Relaxed structures from a DFT study of N on O's site in amorphous InGaZnO4 (cooled at 3 K/ps)

They can include metastable forms and reference structures, such as a clean host or a free molecule. Learned potentials proposed many of the starting structures, and made any amorphous part.

A periodic cell (24 Ga, 24 In, 1 N, 95 O and 24 Zn atoms, charge +1), relaxed in r2SCAN:
168
Lattice="12.9457 0 0 0 12.9457 0 0 0 12.9457" pbc="T T T"
Zn 3.48 4.849 0.01
O 8.234 0.007 0.129
O 5.498 1.035 0.125
Zn 3.381 7.911 0.094
O 2.313 6.283 0.152
O 5.247 7.947 0.22
In 11.127 8.397 0.18
Zn 1.066 2.391 0.26
O 12.405 6.603 0.474
Ga 4.582 12.398 0.697
O 9.43 7.436 0.782
In 2.149 10.349 0.801
Ga 9.819 0.601 0.922
O 5.162 4.376 0.85
Ga 11.991 4.782 0.901
Zn 5.846 9.703 1.029
Zn 12.371 11.449 1.053
Zn 7.201 1.691 1.21
O 12.354 9.5 1.398
O 7.721 10.067 1.393
Ga 9.37 3.746 1.546
In 6.318 5.994 1.452
In 4.31 2.45 1.551
O 4.249 10.698 1.64
O 10.885 12.391 1.796
In 1.13 6.746 1.957
O 2.447 8.492 1.961
Ga 8.571 8.547 1.955
O 3.803 0.469 2.095
O 0.92 1.871 2.077
O 9.11 1.916 2.143
O 7.883 4.648 2.065
O 0.558 4.78 2.101
O 1.2 11.62 2.085
O 10.931 4.237 2.342
O 6.966 7.741 2.366
Zn 1.961 0.392 2.653
O 6.105 2.144 2.726
Ga 1.229 3.383 3.041
O 3.111 3.547 3.032
O 9.939 9.094 3.148
Ga 11.872 9.159 3.157
O 12.679 7.516 3.311
O 5.541 5.715 3.518
O 2.609 6.339 3.621
Zn 4.632 10.766 3.565
Zn 11.07 12.176 3.649
Ga 2.985 8.15 3.712
Ga 3.857 4.997 3.895
Ga 5.853 0.851 3.982
O 12.257 10.72 4.026
In 7.612 4.645 4.082
Zn 1.154 11.178 4.103
O 6.014 11.977 4.063
Zn 9.248 1.669 4.23
Zn 11.369 4.254 4.205
O 4.574 8.853 4.281
In 6.387 7.642 4.372
O 8.335 6.549 4.53
O 1.32 0.215 4.626
O 0.148 3.339 4.561
O 3.082 11.104 4.733
O 9.453 3.541 4.829
Ga 9.335 9.643 4.821
O 11.049 0.737 4.983
O 7.529 1.012 5.014
O 4.378 1.335 5.005
O 1.754 8.616 5.045
O 7.516 9.404 5.046
O 9.463 11.51 4.967
In 0.215 7.099 5.258
O 11.335 5.816 5.372
Zn 7.439 11.837 5.377
In 0.122 1.601 5.619
O 3.9 4.476 5.668
Ga 9.719 6.696 5.702
O 11.724 8.64 5.713
O 6.713 4.066 5.756
In 3.042 12.883 5.925
N 10.23 8.505 6.041
Ga 3.904 2.72 6.17
In 3.077 9.66 6.302
Ga 10.472 12.402 6.289
Zn 6.854 2.232 6.371
O 6.005 7.29 6.396
O 2.308 1.922 6.732
Ga 9.461 3.811 6.697
O 0.773 5.885 6.827
In 5.502 5.326 6.873
In 6.974 9.099 7.066
O 11.601 11.187 7.06
O 11.212 3.546 7.239
O 9.196 5.6 7.159
O 7.554 11.242 7.248
O 2.007 11.357 7.188
Zn 11.888 5.368 7.336
O 5.235 2.496 7.455
O 8.316 2.684 7.568
O 9.947 0.493 7.682
O 12.879 1.044 7.683
O 4.39 12.789 7.702
O 3.036 8.253 7.807
In 11.434 9.181 7.796
O 5.15 9.889 7.788
Zn 11.156 1.938 8.324
O 3.86 5.427 8.301
In 2.067 6.416 8.255
O 11.534 7.127 8.289
Zn 6.02 11.715 8.252
In 0.147 11.882 8.303
O 7.918 8.197 8.665
In 1.638 1.787 8.768
O 6.485 5.267 8.797
Zn 3.156 11.702 8.763
Ga 4.966 1.335 8.932
In 8.37 6.088 9.021
Ga 4.324 8.763 9.021
O 0.161 9.951 9.236
Ga 7.774 2.817 9.282
O 10.252 9.802 9.408
In 9.421 12.396 9.357
O 1.636 12.601 9.646
Ga 4.941 5.644 9.739
O 3.419 1.696 9.787
O 1.412 3.559 9.851
O 6.173 2.361 10.03
O 8.73 4.187 10.036
Ga 8.577 9.303 9.99
O 3.534 10.176 9.981
O 11.47 12.403 10.006
O 5.666 12.676 9.963
Ga 11.283 6.979 10.074
O 1.954 7.286 10.088
O 8.644 1.292 10.212
O 11.442 2.609 10.158
O 5.133 7.512 10.168
Zn 1.699 9.255 10.264
O 8.134 11.163 10.339
O 12.442 5.614 10.486
O 9.531 6.894 10.591
Ga 12.752 3.818 10.705
In 11.736 10.447 10.887
Zn 3.134 3.136 10.957
Zn 4.679 11.323 11.089
O 4.528 4.615 11.167
O 12.078 8.247 11.221
Zn 11.896 0.893 11.252
In 6.88 0.826 11.448
In 9.638 2.927 11.463
O 7.596 8.894 11.511
Ga 1.569 12.553 11.526
O 0.789 1.22 11.706
In 0.784 6.844 11.723
Ga 6.297 7.658 11.664
Zn 6.256 4.027 12.054
O 7.008 6.006 12.235
O 1.967 8.939 12.216
O 0.307 11.333 12.199
Zn 8.998 6.117 12.337
O 10.25 10.229 12.365
O 3.126 11.963 12.363
O 7.659 2.772 12.52
O 12.845 3.799 12.537
In 8.182 10.88 12.503
O 10.702 1.538 12.609
O 5.876 11.266 12.567
O 2.936 2.974 12.897
O 10.024 4.505 12.879

A periodic cell (24 Ga, 24 In, 1 N, 95 O and 24 Zn atoms, charge +1), relaxed in HSE06:
168
Lattice="12.9457 0 0 0 12.9457 0 0 0 12.9457" pbc="T T T"
O 5.487 1.034 0.105
O 2.309 6.282 0.144
Zn 3.374 7.909 0.117
O 8.226 12.94 0.122
O 5.241 7.975 0.222
In 11.139 8.398 0.168
Zn 1.072 2.405 0.262
O 12.421 6.603 0.479
Ga 4.565 12.41 0.683
O 5.163 4.382 0.848
O 9.454 7.446 0.764
In 2.169 10.353 0.809
Ga 9.806 0.592 0.918
Ga 12.008 4.79 0.919
Zn 5.83 9.729 1.002
Zn 12.36 11.437 1.038
Zn 7.197 1.682 1.198
O 12.338 9.495 1.393
O 7.715 10.042 1.363
In 4.307 2.454 1.541
In 6.35 5.954 1.476
Ga 9.385 3.737 1.563
O 4.236 10.724 1.638
O 10.886 12.4 1.794
Ga 8.583 8.542 1.937
In 1.139 6.749 1.959
O 2.43 8.496 1.968
O 3.775 0.489 2.056
O 0.914 1.896 2.082
O 9.114 1.911 2.14
O 7.895 4.614 2.106
O 0.565 4.793 2.124
O 1.197 11.62 2.065
O 10.941 4.243 2.347
O 7.02 7.685 2.364
Zn 1.946 0.406 2.622
O 6.086 2.109 2.702
O 3.121 3.543 3.034
Ga 1.241 3.392 3.053
O 9.939 9.091 3.146
Ga 11.869 9.149 3.142
O 12.689 7.518 3.313
O 5.569 5.699 3.527
O 2.653 6.328 3.581
Zn 4.631 10.754 3.576
Zn 11.046 12.146 3.645
Ga 3.02 8.131 3.699
Ga 3.883 4.987 3.892
Ga 5.858 0.847 3.984
O 12.257 10.702 4.018
In 7.642 4.674 4.117
Zn 1.142 11.209 4.07
O 6.01 11.977 4.057
Zn 9.245 1.676 4.228
Zn 11.382 4.249 4.213
O 4.624 8.833 4.157
In 6.407 7.65 4.352
O 1.34 0.214 4.619
O 0.154 3.314 4.568
O 8.357 6.559 4.562
O 9.463 3.541 4.846
Ga 9.348 9.629 4.825
O 3.072 11.074 4.769
O 11.057 0.715 4.989
O 7.526 1.02 5.004
O 4.379 1.321 5.001
O 1.778 8.551 5.04
O 9.473 11.498 4.968
O 7.538 9.386 5.057
In 0.199 7.097 5.254
O 11.347 5.816 5.38
Zn 7.438 11.825 5.365
In 0.119 1.57 5.599
O 3.926 4.461 5.664
Ga 9.74 6.703 5.727
O 11.739 8.635 5.74
O 6.727 4.091 5.774
In 3.051 12.881 5.923
N 10.275 8.507 6.035
Ga 3.917 2.708 6.165
In 2.899 9.686 6.34
Ga 10.467 12.393 6.297
Zn 6.876 2.252 6.368
O 5.996 7.303 6.362
O 2.322 1.91 6.724
Ga 9.475 3.821 6.711
O 0.79 5.924 6.831
In 5.502 5.358 6.86
In 6.976 9.089 7.064
O 11.588 11.182 7.081
O 9.21 5.605 7.174
O 7.55 11.239 7.226
O 1.951 11.392 7.196
O 11.216 3.565 7.26
Zn 11.914 5.377 7.344
O 5.244 2.456 7.439
O 8.333 2.689 7.573
O 9.958 0.485 7.693
O 12.884 1.051 7.665
O 4.375 12.76 7.697
O 3.043 8.303 7.823
In 11.424 9.18 7.813
O 5.236 9.87 7.9
In 2.08 6.466 8.246
Zn 11.168 1.95 8.324
O 3.861 5.477 8.285
O 11.552 7.134 8.3
Zn 6.028 11.694 8.264
In 0.103 11.903 8.333
O 7.947 8.187 8.642
In 1.64 1.791 8.741
O 6.475 5.308 8.782
Zn 3.122 11.721 8.768
Ga 4.965 1.317 8.918
In 8.37 6.083 9.022
Ga 4.329 8.785 9.058
O 0.146 9.97 9.245
Ga 7.772 2.804 9.279
O 10.262 9.752 9.433
In 9.416 12.432 9.376
O 1.604 12.625 9.649
Ga 4.937 5.661 9.731
O 3.416 1.694 9.753
O 1.39 3.517 9.863
O 6.169 2.349 10.007
O 8.698 4.18 10.046
Ga 8.567 9.305 9.968
O 3.508 10.199 9.983
O 11.451 12.405 10.014
O 5.667 12.682 9.959
Ga 11.29 6.974 10.079
O 1.931 7.303 10.082
O 8.628 1.293 10.219
O 11.424 2.619 10.17
O 5.117 7.514 10.196
Zn 1.683 9.272 10.287
O 8.16 11.163 10.328
O 12.456 5.613 10.496
O 9.543 6.85 10.582
Ga 12.742 3.816 10.718
Zn 3.137 3.115 10.946
In 11.716 10.445 10.886
O 4.525 4.614 11.144
Zn 4.666 11.343 11.086
O 12.083 8.239 11.227
Zn 11.883 0.908 11.262
In 6.862 0.841 11.445
In 9.615 2.933 11.471
O 7.587 8.896 11.483
Ga 1.544 12.546 11.528
O 0.767 1.2 11.749
In 0.787 6.846 11.724
Ga 6.292 7.663 11.685
Zn 6.252 4.042 12.051
O 1.972 8.954 12.233
O 0.282 11.327 12.179
O 7.004 6.016 12.261
Zn 9.002 6.115 12.339
O 10.249 10.229 12.368
O 3.107 11.967 12.357
O 7.636 2.762 12.505
O 12.829 3.8 12.549
In 8.183 10.873 12.49
O 10.661 1.533 12.598
O 5.865 11.274 12.56
O 2.942 2.982 12.889
O 10.001 4.489 12.892
Zn 3.489 4.853 12.935

A periodic cell (24 Ga, 24 In, 96 O and 24 Zn atoms), relaxed in r2SCAN:
168
Lattice="12.9457 0 0 0 12.9457 0 0 0 12.9457" pbc="T T T"
Zn 3.464 4.866 0.036
O 5.466 1.03 0.143
O 2.299 6.304 0.111
Zn 3.37 7.938 0.105
In 11.132 8.394 0.127
O 8.19 12.934 0.17
Zn 1.039 2.408 0.287
O 5.237 7.94 0.304
O 12.429 6.633 0.504
Ga 4.552 12.393 0.703
O 9.493 7.416 0.808
In 2.126 10.387 0.805
O 5.14 4.35 0.866
Ga 9.78 0.566 0.953
Ga 12.013 4.826 0.962
Zn 12.308 11.467 0.99
Zn 7.193 1.719 1.239
Zn 5.789 9.659 1.217
O 12.321 9.513 1.378
O 7.699 10.034 1.436
In 4.287 2.426 1.542
In 6.333 5.929 1.489
Ga 9.415 3.734 1.614
O 4.193 10.755 1.662
O 10.842 12.349 1.83
In 1.155 6.799 1.97
Ga 8.614 8.533 1.951
O 2.388 8.564 1.955
O 1.112 11.679 2.045
O 3.741 0.471 2.087
O 0.841 1.925 2.109
O 7.902 4.586 2.118
O 9.123 1.907 2.176
O 0.569 4.84 2.177
O 10.95 4.297 2.408
O 7.105 7.616 2.365
Zn 1.911 0.45 2.623
O 6.07 2.109 2.736
Ga 1.231 3.413 3.083
O 3.117 3.447 3.093
O 2.986 6.265 3.109
Ga 11.862 9.143 3.106
O 9.943 9.059 3.217
O 12.74 7.577 3.431
Ga 3.266 8.046 3.541
O 5.682 5.643 3.579
Zn 4.523 10.785 3.635
O 4.872 8.848 3.671
Zn 11.049 12.118 3.679
Ga 3.976 4.913 3.84
Ga 5.841 0.851 4.021
Zn 1.073 11.268 4.009
In 7.689 4.73 4.147
O 12.222 10.623 4.124
O 5.912 11.979 4.184
Zn 9.266 1.689 4.256
Zn 11.389 4.349 4.284
In 6.486 7.686 4.358
O 1.324 0.237 4.608
O 0.145 3.376 4.605
O 8.438 6.634 4.584
O 2.893 10.93 4.779
O 9.492 3.57 4.858
Ga 9.322 9.656 4.861
O 11.051 0.734 4.968
O 7.528 1.028 5.019
O 4.342 1.307 5.019
O 2.258 8.013 5.048
O 9.461 11.515 4.96
O 7.5 9.495 5.097
O 11.373 5.953 5.448
In 0.336 7.088 5.366
Zn 7.404 11.831 5.434
In 0.135 1.614 5.635
O 3.945 4.461 5.639
O 6.789 4.118 5.827
Ga 9.744 6.771 5.845
In 3.054 12.805 5.913
Ga 3.877 2.708 6.17
O 10.03 8.581 6.177
Ga 10.435 12.437 6.294
Zn 6.851 2.259 6.377
O 6.025 7.345 6.359
In 2.138 9.595 6.384
O 0.249 8.722 6.641
O 2.29 1.899 6.729
Ga 9.431 3.835 6.729
In 5.509 5.386 6.871
O 0.844 5.714 6.87
In 7.084 9.071 7.128
O 11.526 11.206 7.07
O 9.128 5.608 7.179
O 1.855 11.512 7.225
O 11.182 3.578 7.266
O 7.68 11.352 7.313
O 5.22 2.46 7.443
Zn 11.952 5.348 7.402
O 8.309 2.681 7.593
O 9.935 0.552 7.674
O 12.835 1.1 7.696
In 11.495 9.135 7.718
O 4.401 12.714 7.717
O 3.122 8.425 7.821
In 2.098 6.601 8.163
O 3.862 5.532 8.273
O 11.359 7.047 8.272
O 5.621 9.842 8.338
Zn 11.126 1.979 8.357
Zn 6.126 11.71 8.384
In 0.018 11.955 8.368
O 8.014 8.118 8.694
In 1.623 1.802 8.762
O 6.46 5.303 8.823
Zn 3.093 11.729 8.769
Ga 4.957 1.315 8.93
In 8.376 6.057 9.084
Ga 4.356 8.826 9.106
Ga 7.754 2.799 9.301
O 0.163 10.056 9.317
In 9.321 12.383 9.27
O 10.278 9.715 9.37
O 1.584 12.667 9.664
O 3.414 1.715 9.769
Ga 4.905 5.679 9.752
O 1.381 3.513 9.921
O 6.144 2.381 10.036
O 1.907 7.356 10.042
Ga 8.602 9.261 10.012
O 3.481 10.247 10.001
O 11.373 12.425 9.995
O 5.659 12.714 10.018
O 8.705 4.163 10.074
Ga 11.254 6.968 10.07
O 8.609 1.272 10.221
O 11.405 2.622 10.204
O 5.061 7.508 10.287
Zn 1.674 9.318 10.293
O 8.144 11.117 10.341
O 12.434 5.614 10.494
O 9.534 6.851 10.672
Ga 12.726 3.822 10.752
In 11.672 10.454 10.858
Zn 3.117 3.133 10.97
Zn 4.667 11.321 11.105
O 4.497 4.617 11.168
O 12.077 8.239 11.195
Zn 11.842 0.879 11.264
In 6.856 0.849 11.48
In 9.608 2.913 11.506
O 7.606 8.862 11.541
Ga 1.527 12.568 11.535
In 0.79 6.858 11.694
Ga 6.275 7.658 11.733
O 0.714 1.207 11.781
Zn 6.223 4.028 12.035
O 1.959 8.968 12.225
O 0.252 11.342 12.181
O 6.995 5.99 12.278
Zn 8.987 6.09 12.399
O 10.208 10.22 12.362
O 3.085 11.987 12.371
O 7.615 2.758 12.526
In 8.098 10.851 12.516
O 10.659 1.508 12.642
O 12.823 3.828 12.588
O 5.846 11.234 12.594
O 2.905 2.987 12.912
O 10.013 4.475 12.929

A periodic cell (24 Ga, 24 In, 1 N, 95 O and 24 Zn atoms, net moment 1 μB), relaxed in r2SCAN:
168
Lattice="12.9457 0 0 0 12.9457 0 0 0 12.9457" pbc="T T T"
Zn 3.447 4.866 0.047
O 2.269 6.299 0.119
Zn 3.353 7.923 0.076
In 11.109 8.388 0.139
O 5.451 1.141 0.199
O 8.21 12.905 0.196
Zn 1.011 2.396 0.305
O 5.209 7.84 0.337
O 12.409 6.635 0.529
Ga 4.612 12.419 0.678
O 5.124 4.323 0.846
O 9.463 7.398 0.796
In 2.194 10.408 0.786
Ga 9.774 0.555 0.971
Ga 11.996 4.825 0.976
Zn 12.334 11.462 1
Zn 7.176 1.811 1.274
O 12.309 9.511 1.376
O 7.617 9.993 1.427
In 6.327 5.885 1.458
In 4.258 2.429 1.564
Ga 9.41 3.722 1.61
Zn 5.769 9.324 1.611
O 4.298 10.733 1.565
O 10.877 12.364 1.839
Ga 8.606 8.529 1.931
In 1.145 6.807 1.973
O 2.388 8.582 1.952
O 1.148 11.665 2.039
O 3.779 0.434 2.123
O 0.841 1.907 2.128
O 7.888 4.561 2.113
O 9.11 1.898 2.197
O 0.552 4.846 2.198
O 7.071 7.613 2.343
O 10.937 4.277 2.42
Zn 1.932 0.444 2.624
O 6.054 2.185 2.787
Ga 1.204 3.409 3.093
O 3.09 3.447 3.108
O 2.981 6.277 3.108
Ga 11.851 9.151 3.101
O 9.925 9.073 3.188
O 12.741 7.592 3.441
Ga 3.265 8.061 3.527
O 4.907 8.859 3.542
O 5.663 5.623 3.564
Zn 4.473 10.857 3.565
Zn 11.045 12.131 3.688
Ga 3.951 4.913 3.847
Ga 5.809 0.877 4.017
Zn 1.062 11.263 4
In 7.63 4.637 4.139
O 12.211 10.625 4.125
O 5.896 12 4.126
Zn 9.248 1.668 4.267
Zn 11.356 4.322 4.298
In 6.489 7.621 4.36
O 1.309 0.231 4.605
O 0.118 3.361 4.613
O 8.39 6.543 4.566
Ga 9.299 9.676 4.84
O 2.894 10.925 4.755
O 9.455 3.542 4.883
O 9.426 11.54 4.935
O 11.033 0.729 4.992
O 7.495 1.032 5.033
O 4.324 1.319 5.036
O 2.284 8.016 5.049
O 7.478 9.445 5.059
O 11.353 5.932 5.439
In 0.336 7.069 5.361
Zn 7.375 11.85 5.378
In 0.114 1.602 5.643
O 3.92 4.463 5.647
Ga 9.701 6.727 5.822
O 6.747 4.103 5.854
In 3.025 12.806 5.907
Ga 3.85 2.711 6.188
N 10.064 8.571 6.166
O 5.949 7.357 6.344
Ga 10.398 12.425 6.307
Zn 6.821 2.244 6.409
In 2.119 9.594 6.381
O 0.242 8.705 6.631
O 2.257 1.909 6.735
Ga 9.391 3.81 6.754
In 5.473 5.389 6.887
O 0.832 5.698 6.86
In 7.002 9.095 7.108
O 11.499 11.21 7.084
O 9.103 5.586 7.186
O 7.589 11.31 7.228
O 1.802 11.504 7.202
O 11.151 3.566 7.271
Zn 11.928 5.337 7.398
O 5.19 2.469 7.479
O 8.261 2.674 7.642
O 9.893 0.542 7.69
O 12.808 1.1 7.706
In 11.498 9.122 7.749
O 4.33 12.711 7.674
O 3.084 8.436 7.844
In 2.057 6.608 8.169
O 3.824 5.542 8.28
O 11.402 7.019 8.302
Zn 6.048 11.742 8.275
Zn 11.103 1.974 8.366
O 5.59 9.848 8.381
In 12.93 11.956 8.377
O 8.03 8.135 8.622
Zn 3.045 11.728 8.74
In 1.595 1.808 8.768
O 6.42 5.34 8.837
Ga 4.939 1.367 8.979
In 8.349 6.062 9.08
Ga 4.315 8.836 9.134
O 0.133 10.054 9.321
In 9.311 12.421 9.329
Ga 7.717 2.797 9.359
O 10.282 9.665 9.412
O 1.558 12.671 9.658
O 3.377 1.721 9.795
Ga 4.856 5.693 9.767
O 1.338 3.519 9.924
O 5.667 12.78 9.902
Ga 8.575 9.257 9.991
O 3.44 10.273 10.005
O 11.356 12.425 10.021
O 6.11 2.438 10.144
O 8.688 4.171 10.09
Ga 11.228 6.971 10.088
O 1.866 7.351 10.053
O 11.373 2.607 10.217
O 8.559 1.268 10.266
O 5.009 7.518 10.317
Zn 1.635 9.315 10.304
O 8.142 11.109 10.329
O 12.376 5.601 10.552
O 9.494 6.874 10.663
Ga 12.689 3.811 10.773
In 11.643 10.448 10.883
Zn 3.056 3.141 10.994
Zn 4.642 11.391 11.023
O 4.436 4.626 11.171
O 12.067 8.234 11.216
Zn 11.826 0.876 11.294
In 6.819 0.751 11.542
In 9.584 2.906 11.529
O 7.537 8.876 11.506
Ga 1.519 12.573 11.531
In 0.757 6.835 11.704
O 0.704 1.212 11.781
Ga 6.249 7.638 11.751
Zn 6.177 3.947 11.976
O 1.968 8.983 12.223
O 0.245 11.346 12.175
O 6.98 5.966 12.256
Zn 8.965 6.066 12.377
O 10.166 10.203 12.382
O 5.925 11.592 12.39
O 3.094 12.024 12.365
In 8.037 10.831 12.524
O 7.634 2.767 12.557
O 12.809 3.821 12.609
O 10.655 1.517 12.671
O 2.868 2.988 12.936
O 10.018 4.483 12.937

A periodic cell (24 Ga, 24 In, 1 N, 95 O and 24 Zn atoms, net moment 1 μB), relaxed in HSE06:
168
Lattice="12.9457 0 0 0 12.9457 0 0 0 12.9457" pbc="T T T"
Zn 3.454 4.87 0.029
O 2.261 6.297 0.122
Zn 3.343 7.917 0.091
In 11.114 8.396 0.138
O 5.442 1.138 0.176
O 8.205 12.901 0.189
Zn 1.024 2.409 0.296
O 5.205 7.869 0.326
O 12.418 6.635 0.544
Ga 4.603 12.425 0.665
O 9.472 7.413 0.785
In 2.218 10.409 0.799
O 5.126 4.34 0.853
Ga 9.769 0.553 0.966
Ga 12.008 4.828 0.989
Zn 12.334 11.448 1.006
Zn 7.176 1.778 1.259
O 12.284 9.504 1.389
O 7.622 9.977 1.401
In 4.259 2.432 1.549
In 6.349 5.87 1.477
Ga 9.41 3.721 1.616
Zn 5.767 9.333 1.6
O 4.293 10.745 1.568
O 10.88 12.378 1.838
Ga 8.608 8.526 1.927
In 1.147 6.803 1.985
O 2.388 8.572 1.959
O 1.155 11.648 2.038
O 3.757 0.45 2.082
O 0.857 1.92 2.12
O 7.896 4.556 2.147
O 9.112 1.899 2.191
O 0.553 4.85 2.217
O 7.084 7.6 2.345
O 10.938 4.281 2.416
Zn 1.921 0.44 2.614
O 6.038 2.153 2.758
Ga 1.215 3.408 3.096
O 3.099 3.46 3.095
O 2.972 6.279 3.139
Ga 11.844 9.142 3.11
O 9.919 9.063 3.196
O 12.757 7.598 3.454
Ga 3.264 8.062 3.534
O 4.907 8.854 3.534
O 5.667 5.627 3.568
Zn 4.473 10.852 3.576
Zn 11.029 12.118 3.688
Ga 3.957 4.914 3.85
Ga 5.805 0.876 4.015
Zn 1.062 11.261 4.001
O 12.208 10.621 4.118
O 5.903 12.003 4.096
In 7.648 4.665 4.163
Zn 9.241 1.678 4.265
Zn 11.374 4.328 4.295
In 6.491 7.625 4.352
O 1.309 0.226 4.606
O 0.123 3.333 4.609
O 8.397 6.554 4.587
Ga 9.293 9.667 4.845
O 2.896 10.93 4.775
O 9.457 3.548 4.894
O 9.428 11.528 4.949
O 11.03 0.714 5.005
O 7.486 1.042 5.023
O 4.315 1.301 5.03
O 2.284 8.046 5.052
O 7.484 9.419 5.061
O 11.37 5.94 5.437
In 0.348 7.099 5.372
Zn 7.37 11.847 5.357
In 0.109 1.58 5.632
O 3.935 4.445 5.645
Ga 9.721 6.726 5.829
O 6.745 4.125 5.856
In 3.013 12.804 5.913
Ga 3.858 2.694 6.184
N 10.083 8.572 6.168
O 5.938 7.357 6.323
Ga 10.395 12.418 6.32
Zn 6.84 2.265 6.406
In 2.121 9.598 6.397
O 0.239 8.736 6.62
O 2.263 1.902 6.733
Ga 9.41 3.817 6.763
In 5.466 5.403 6.878
O 0.851 5.737 6.863
In 6.985 9.087 7.102
O 11.486 11.211 7.116
O 9.126 5.591 7.194
O 7.538 11.28 7.19
O 1.787 11.503 7.201
O 11.161 3.576 7.281
Zn 11.95 5.346 7.391
O 5.196 2.435 7.461
O 8.274 2.689 7.645
O 9.892 0.534 7.704
O 12.815 1.094 7.692
O 4.31 12.698 7.67
In 11.507 9.12 7.753
O 3.068 8.439 7.859
In 2.067 6.611 8.19
O 3.832 5.559 8.28
O 11.438 7.025 8.307
Zn 6.017 11.719 8.257
Zn 11.119 1.979 8.362
O 5.581 9.822 8.379
In 12.926 11.954 8.385
O 8.032 8.139 8.604
Zn 3.021 11.728 8.743
In 1.595 1.805 8.753
O 6.422 5.364 8.819
Ga 4.938 1.35 8.965
In 8.348 6.065 9.07
Ga 4.306 8.833 9.143
O 0.131 10.066 9.336
Ga 7.712 2.797 9.356
O 10.31 9.591 9.436
In 9.328 12.466 9.37
O 1.541 12.683 9.66
O 3.375 1.725 9.763
Ga 4.869 5.7 9.761
O 1.319 3.491 9.925
O 5.666 12.77 9.892
Ga 8.579 9.258 9.97
O 3.439 10.274 10.002
O 11.356 12.424 10.031
O 6.107 2.417 10.119
O 8.66 4.172 10.099
Ga 11.235 6.983 10.087
O 1.854 7.346 10.068
O 11.361 2.618 10.224
O 8.546 1.277 10.277
O 5.011 7.517 10.321
Zn 1.631 9.313 10.323
O 8.186 11.11 10.316
O 12.38 5.605 10.563
O 9.502 6.842 10.644
Ga 12.68 3.814 10.778
In 11.635 10.446 10.883
Zn 3.066 3.133 10.975
Zn 4.64 11.397 11.023
O 4.447 4.627 11.157
O 12.074 8.224 11.234
Zn 11.826 0.892 11.303
In 6.801 0.76 11.531
In 9.566 2.914 11.533
O 7.535 8.883 11.478
Ga 1.502 12.561 11.533
In 0.749 6.829 11.716
O 0.7 1.196 11.804
Ga 6.25 7.651 11.758
Zn 6.182 3.97 11.996
O 1.976 9.003 12.241
O 0.221 11.348 12.168
O 6.979 5.985 12.281
Zn 8.971 6.072 12.371
O 10.168 10.202 12.378
O 5.925 11.59 12.39
O 3.083 12.017 12.359
O 7.62 2.762 12.55
In 8.039 10.83 12.511
O 12.797 3.824 12.613
O 10.624 1.516 12.656
O 2.881 2.998 12.921
O 9.994 4.472 12.942
